Relaxed structures: I4/mmm Cs2HgO2(001) on Fm-3m Mg2Ge(110)

6 cells of Cs2HgO2(001) on 4 of Mg2Ge(110), with [1-10] along [001]; the film is strained by +2.9% and −3.0% in the plane and +0.5% along its normal. The learned potential PET-MAD placed the film on the substrate, for up to three pairs of terminations. DFT then relaxed up to 6 Å on each side of the interface, with the rest of the substrate held and the rest of the film rigid, and the same atoms of each slab alone.

The interface (36 Cs, 40 Ge, 18 Hg, 80 Mg and 36 O atoms), relaxed in r2SCAN+rVV10:
210
Lattice="0 6.3425 0 -17.9393 0 0 0 0 57.6" pbc="T T F"
Ge -15.696 3.172 6.932
Ge -11.211 3.172 6.932
Ge -6.726 3.172 6.932
Ge -2.241 3.172 6.932
Mg -13.454 1.714 7.025
Mg -8.969 1.714 7.025
Mg -4.484 1.714 7.025
Mg 0.001 1.714 7.025
Mg -13.454 4.628 7.028
Mg -8.969 4.628 7.028
Mg -4.484 4.628 7.028
Mg 0.001 4.628 7.028
Ge -13.454 0 9.148
Ge -8.97 0 9.148
Ge -4.485 0 9.148
Ge 0 0 9.148
Mg -15.696 1.612 9.179
Mg -11.212 1.612 9.179
Mg -6.727 1.612 9.179
Mg -2.242 1.612 9.179
Mg -15.695 4.731 9.178
Mg -11.211 4.731 9.178
Mg -6.726 4.731 9.178
Mg -2.241 4.731 9.178
Mg -13.454 1.586 11.446
Mg -8.97 1.586 11.446
Mg -4.485 1.586 11.446
Mg 0 1.586 11.446
Ge -15.697 3.171 11.446
Ge -11.212 3.171 11.446
Ge -6.727 3.171 11.446
Ge -2.242 3.171 11.446
Mg -13.454 4.757 11.446
Mg -8.97 4.757 11.446
Mg -4.485 4.757 11.446
Mg 0 4.757 11.446
Ge -13.454 0 13.688
Ge -8.97 0 13.688
Ge -4.485 0 13.688
Ge 0 0 13.688
Mg -15.697 1.586 13.688
Mg -11.212 1.586 13.688
Mg -6.727 1.586 13.688
Mg -2.242 1.586 13.688
Mg -15.697 4.757 13.688
Mg -11.212 4.757 13.688
Mg -6.727 4.757 13.688
Mg -2.242 4.757 13.688
Mg -13.454 1.586 15.93
Mg -8.97 1.586 15.93
Mg -4.485 1.586 15.93
Mg 0 1.586 15.93
Ge -15.697 3.171 15.93
Ge -11.212 3.171 15.93
Ge -6.727 3.171 15.93
Ge -2.242 3.171 15.93
Mg -13.454 4.757 15.93
Mg -8.97 4.757 15.93
Mg -4.485 4.757 15.93
Mg 0 4.757 15.93
Ge -13.454 0 18.173
Ge -8.97 0 18.173
Ge -4.485 0 18.173
Ge 0 0 18.173
Mg -15.697 1.586 18.173
Mg -11.212 1.586 18.173
Mg -6.727 1.586 18.173
Mg -2.242 1.586 18.173
Mg -15.697 4.757 18.173
Mg -11.212 4.757 18.173
Mg -6.727 4.757 18.173
Mg -2.242 4.757 18.173
Mg -13.454 1.586 20.415
Mg -8.97 1.586 20.415
Mg -4.485 1.586 20.415
Mg 0 1.586 20.415
Ge -15.697 3.171 20.415
Ge -11.212 3.171 20.415
Ge -6.727 3.171 20.415
Ge -2.242 3.171 20.415
Mg -13.454 4.757 20.415
Mg -8.97 4.757 20.415
Mg -4.485 4.757 20.415
Mg 0 4.757 20.415
Ge -13.455 0 22.641
Ge -4.485 0 22.641
Ge 0 0.002 22.641
Ge -8.97 6.341 22.641
Mg -15.699 1.578 22.666
Mg -11.216 1.576 22.666
Mg -6.725 1.575 22.666
Mg -2.239 1.577 22.666
Mg -15.695 4.767 22.666
Mg -11.209 4.765 22.666
Mg -6.729 4.765 22.666
Mg -2.245 4.767 22.666
Mg -13.464 1.555 24.928
Mg -8.971 1.554 24.911
Mg -4.476 1.555 24.923
Mg 0.002 1.556 24.939
Mg -13.446 4.789 24.924
Mg -8.968 4.786 24.937
Mg -4.494 4.788 24.927
Mg -0.001 4.79 24.913
Ge -15.697 3.169 24.96
Ge -11.212 3.173 24.959
Ge -6.727 3.174 24.959
Ge -2.242 3.17 24.959
Mg -11.198 1.444 27.037
Mg -6.737 1.436 27.023
Mg -15.706 4.907 27.024
Mg -2.229 4.899 27.037
Mg -15.685 1.49 27.136
Mg -2.259 1.482 27.118
Mg -11.227 4.861 27.118
Mg -6.716 4.854 27.135
Ge -13.454 0.003 27.212
Ge 0 0.017 27.216
Ge -8.97 6.327 27.21
Ge -4.485 6.34 27.211
Cs -12.124 1.612 30.996
Cs -6.116 1.605 30.998
Cs -0.146 1.639 31.008
Cs -15.087 4.912 30.999
Cs -9.116 4.878 31.017
Cs -3.153 4.903 31.001
O -15.094 1.681 31.494
O -9.118 1.683 31.532
O -3.142 1.689 31.503
O -12.113 4.841 31.509
O -6.123 4.843 31.501
O -0.147 4.849 31.537
Hg -15.101 1.696 33.458
Hg -9.12 1.687 33.49
Hg -3.137 1.696 33.466
Hg -12.108 4.823 33.471
Hg -6.131 4.822 33.464
Hg -0.15 4.834 33.495
O -15.102 1.692 35.424
O -3.14 1.686 35.433
O -12.11 4.824 35.438
O -6.132 4.821 35.431
O -9.121 1.681 35.458
O -0.152 4.832 35.463
Cs -12.11 1.672 35.852
Cs -6.131 1.672 35.852
Cs -0.151 1.672 35.852
Cs -15.1 4.843 35.852
Cs -9.12 4.843 35.852
Cs -3.141 4.843 35.852
Cs -15.1 1.672 38.355
Cs -9.121 1.672 38.355
Cs -3.141 1.672 38.355
Cs -12.11 4.844 38.355
Cs -6.131 4.844 38.355
Cs -0.151 4.844 38.355
O -12.111 1.671 38.781
O -6.131 1.671 38.781
O -0.151 1.671 38.781
O -15.101 4.842 38.781
O -9.121 4.842 38.781
O -3.141 4.842 38.781
Hg -12.111 1.672 40.766
Hg -6.131 1.672 40.766
Hg -0.152 1.672 40.766
Hg -15.101 4.843 40.766
Hg -9.121 4.843 40.766
Hg -3.142 4.843 40.766
O -12.111 1.671 42.75
O -6.131 1.671 42.75
O -0.152 1.671 42.75
O -15.101 4.842 42.75
O -9.121 4.842 42.75
O -3.141 4.842 42.75
Cs -15.1 1.672 43.176
Cs -9.12 1.672 43.176
Cs -3.141 1.672 43.176
Cs -12.11 4.843 43.176
Cs -6.131 4.843 43.176
Cs -0.151 4.843 43.176
Cs -12.11 1.672 45.679
Cs -6.131 1.672 45.679
Cs -0.151 1.672 45.679
Cs -15.1 4.844 45.679
Cs -9.121 4.844 45.679
Cs -3.141 4.844 45.679
O -15.101 1.671 46.106
O -9.121 1.671 46.106
O -3.141 1.671 46.106
O -12.111 4.842 46.106
O -6.131 4.842 46.106
O -0.151 4.842 46.106
Hg -15.1 1.675 48.074
Hg -9.12 1.675 48.074
Hg -3.14 1.675 48.074
Hg -12.11 4.846 48.074
Hg -6.13 4.846 48.074
Hg -0.15 4.846 48.074
O -15.096 1.677 50.038
O -9.116 1.677 50.038
O -3.136 1.677 50.038
O -12.106 4.849 50.038
O -6.126 4.849 50.038
O -0.146 4.849 50.038
Cs -12.107 1.676 50.613
Cs -6.128 1.676 50.613
Cs -0.148 1.676 50.613
Cs -15.097 4.848 50.613
Cs -9.117 4.848 50.613
Cs -3.138 4.848 50.613

The strained slab of I4/mmm Cs2HgO2(001) alone (36 Cs, 18 Hg and 36 O atoms), relaxed in r2SCAN+rVV10:
90
Lattice="0 6.3425 0 -17.9393 0 0 0 0 33.6" pbc="T T F"
Cs -12.104 1.681 7.028
Cs -6.124 1.676 7.028
Cs -0.144 1.678 7.029
Cs -15.094 4.854 7.029
Cs -9.114 4.852 7.029
Cs -3.134 4.852 7.029
O -15.092 1.68 7.528
O -9.113 1.683 7.528
O -3.133 1.685 7.528
O -12.102 4.855 7.528
O -6.123 4.863 7.528
O -0.143 4.858 7.528
Hg -15.096 1.677 9.494
Hg -9.116 1.678 9.494
Hg -3.137 1.679 9.494
Hg -12.106 4.849 9.494
Hg -6.127 4.851 9.494
Hg -0.147 4.85 9.494
O -15.1 1.675 11.461
O -9.12 1.673 11.461
O -3.14 1.672 11.46
O -12.11 4.844 11.46
O -6.13 4.841 11.46
O -0.15 4.843 11.46
Cs -12.108 1.673 11.897
Cs -6.128 1.673 11.897
Cs -0.148 1.673 11.897
Cs -15.098 4.845 11.897
Cs -9.118 4.845 11.897
Cs -3.138 4.845 11.897
Cs -15.098 1.673 14.4
Cs -9.118 1.673 14.4
Cs -3.138 1.673 14.4
Cs -12.108 4.845 14.4
Cs -6.128 4.845 14.4
Cs -0.148 4.845 14.4
O -12.108 1.672 14.827
O -6.128 1.672 14.827
O -0.149 1.672 14.827
O -15.098 4.843 14.827
O -9.118 4.843 14.827
O -3.139 4.843 14.827
Hg -12.109 1.673 16.811
Hg -6.129 1.673 16.811
Hg -0.149 1.673 16.811
Hg -15.099 4.844 16.811
Hg -9.119 4.844 16.811
Hg -3.139 4.844 16.811
O -12.109 1.672 18.795
O -6.129 1.672 18.795
O -0.149 1.672 18.795
O -15.098 4.843 18.795
O -9.119 4.843 18.795
O -3.139 4.843 18.795
Cs -15.098 1.673 19.222
Cs -9.118 1.673 19.222
Cs -3.138 1.673 19.222
Cs -12.108 4.845 19.222
Cs -6.128 4.845 19.222
Cs -0.148 4.845 19.222
Cs -12.108 1.673 21.725
Cs -6.128 1.673 21.725
Cs -0.148 1.673 21.725
Cs -15.098 4.845 21.725
Cs -9.118 4.845 21.725
Cs -3.138 4.845 21.725
O -15.098 1.672 22.152
O -9.118 1.672 22.152
O -3.139 1.672 22.152
O -12.108 4.843 22.152
O -6.128 4.843 22.152
O -0.149 4.843 22.152
Hg -15.097 1.676 24.119
Hg -9.117 1.676 24.119
Hg -3.138 1.676 24.119
Hg -12.107 4.847 24.119
Hg -6.127 4.847 24.119
Hg -0.148 4.847 24.119
O -15.093 1.679 26.083
O -9.114 1.679 26.083
O -3.134 1.679 26.083
O -12.104 4.85 26.083
O -6.124 4.85 26.083
O -0.144 4.85 26.083
Cs -12.105 1.677 26.659
Cs -6.125 1.677 26.659
Cs -0.145 1.677 26.659
Cs -15.095 4.849 26.659
Cs -9.115 4.849 26.659
Cs -3.135 4.849 26.659
